Relaxed surfaces of Ba2SiS4 (P21/m)

Miller indices refer to the conventional cell with roughly a = 6.7 Å, b = 6.8 Å, c = 8.8 Å, beta = 108.3°. A slab's termination, or an adsorbate's site, needn't be the most stable one. Unless it was free, the lattice is the bulk crystal's, which may come from another functional.

A (10-1) slab (8 Ba, 16 S and 4 Si atoms), relaxed in r2SCAN:
28
Lattice="6.7775 0 0 0 9.2677 0 0 0 25.9207" pbc="T T F"
Ba 1.694 0.811 8.09
S 1.694 3.876 8.329
S 0.016 7.51 8.521
S 3.373 7.51 8.521
Ba 5.083 4.829 8.746
S 5.083 1.283 8.756
Si 5.083 8.471 9.297
Si 1.694 3.587 10.422
S 1.694 1.537 11.084
S 0.021 4.53 11.328
S 3.368 4.53 11.328
Ba 1.694 7.312 11.259
S 5.083 8.118 11.43
Ba 5.083 1.898 11.914
Ba 1.694 3.57 14.007
S 1.694 6.618 14.49
S 3.409 0.938 14.592
S 6.757 0.938 14.592
Ba 5.083 7.424 14.661
S 5.083 3.931 14.836
Si 5.083 1.881 15.499
Si 1.694 6.264 16.623
Ba 1.694 0.639 17.175
S 1.694 4.185 17.165
S 3.405 7.226 17.399
S 6.762 7.226 17.399
S 5.083 1.592 17.591
Ba 5.083 4.657 17.831

A (011) slab (8 Ba, 16 S and 4 Si atoms), relaxed in r2SCAN:
28
Lattice="6.6783 0 0 2.8842 10.8365 0 0 0 24.5555" pbc="T T F"
S 4.489 5.592 8.146
S 7.516 8.361 8.103
Ba 3.531 0.479 8.287
S 5.954 2.426 8.355
Ba 8.008 5.276 8.588
S 3.772 9.935 9.289
Si 4.797 3.901 9.35
Si 8.664 8.907 9.797
S 2.946 3.042 10.077
Ba 5.376 7.671 10.651
S 7.458 10.263 10.926
S 5.952 4.512 11.04
S 2.224 7.191 11.054
Ba 6.94 1.524 11.399
Ba 3.532 4.595 13.157
S 4.521 1.607 13.515
S 4.454 9.764 13.501
S 5.899 6.693 13.629
Ba 7.98 9.285 13.904
S 0.848 3.078 14.478
Si 4.692 8.049 14.759
Si 5.676 2.218 15.205
S 2.906 7.02 15.267
Ba 2.465 0.843 15.968
S 4.518 3.693 16.2
Ba 6.941 5.64 16.268
S 5.984 0.527 16.409
S 5.841 8.595 16.453

A (010) slab (8 Ba, 16 S and 4 Si atoms), relaxed in r2SCAN:
28
Lattice="6.6783 0 0 2.8842 8.4555 0 0 0 29.3367" pbc="T T F"
S 7.338 2.515 8.02
Si 1.857 1.927 9.624
Ba 5.369 0.518 9.681
S 5.103 8.26 9.656
S 3.667 3.045 9.84
Ba 6.164 4.825 9.817
S 8.698 6.181 11.157
S 7.369 2.36 11.383
Si 7.576 6.677 12.9
S 4.437 0.336 12.977
Ba 3.126 3.561 12.995
S 5.783 5.515 12.984
Ba 4.156 8.161 12.956
S 2.107 6.148 14.555
S 7.455 2.307 14.782
Ba 6.437 4.894 16.341
Ba 5.407 0.294 16.38
Si 1.987 1.778 16.437
S 3.779 2.94 16.352
S 5.126 8.12 16.36
S 2.194 6.095 17.954
S 0.865 2.274 18.179
Ba 3.398 3.63 19.519
S 5.895 5.41 19.497
S 4.459 0.195 19.681
Si 7.705 6.529 19.713
Ba 4.193 7.937 19.656
S 2.225 5.941 21.317

A (101) slab (12 Ba, 24 S and 6 Si atoms), relaxed in r2SCAN:
42
Lattice="6.7775 0 0 0 12.7647 0 0 0 28.0645" pbc="T T F"
S 1.694 4.115 7.883
S 0.025 0.471 8.376
S 3.363 0.471 8.376
Ba 5.083 3.269 8.491
S 1.694 7.536 9.18
Ba 1.694 10.736 9.357
Si 1.694 5.428 9.516
Si 5.083 12.731 9.461
S 5.083 10.611 9.854
Ba 5.083 7.471 10.309
Ba 1.694 2.02 10.608
S 0.001 4.887 10.726
S 3.387 4.887 10.726
S 5.083 1.223 11.227
S 1.694 11.964 12.308
S 3.395 8.394 12.852
S 6.771 8.394 12.852
Ba 5.083 11.276 12.902
Ba 1.694 5.741 13.352
S 1.694 2.528 13.731
Si 5.083 7.844 14.008
Si 1.694 0.432 14.056
S 5.083 5.748 14.333
Ba 5.083 2.535 14.712
Ba 1.694 9.765 15.163
S 0.006 12.646 15.212
S 3.383 12.646 15.212
S 5.083 9.077 15.757
S 1.694 7.053 16.838
S 3.39 3.389 17.338
S 6.776 3.389 17.338
Ba 5.083 6.256 17.456
Ba 1.694 0.805 17.756
S 1.694 10.429 18.211
Si 5.083 2.848 18.549
Si 1.694 8.31 18.604
Ba 5.083 10.305 18.707
S 5.083 0.74 18.884
Ba 1.694 5.007 19.574
S 3.414 7.805 19.689
S 6.752 7.805 19.689
S 5.083 4.161 20.182
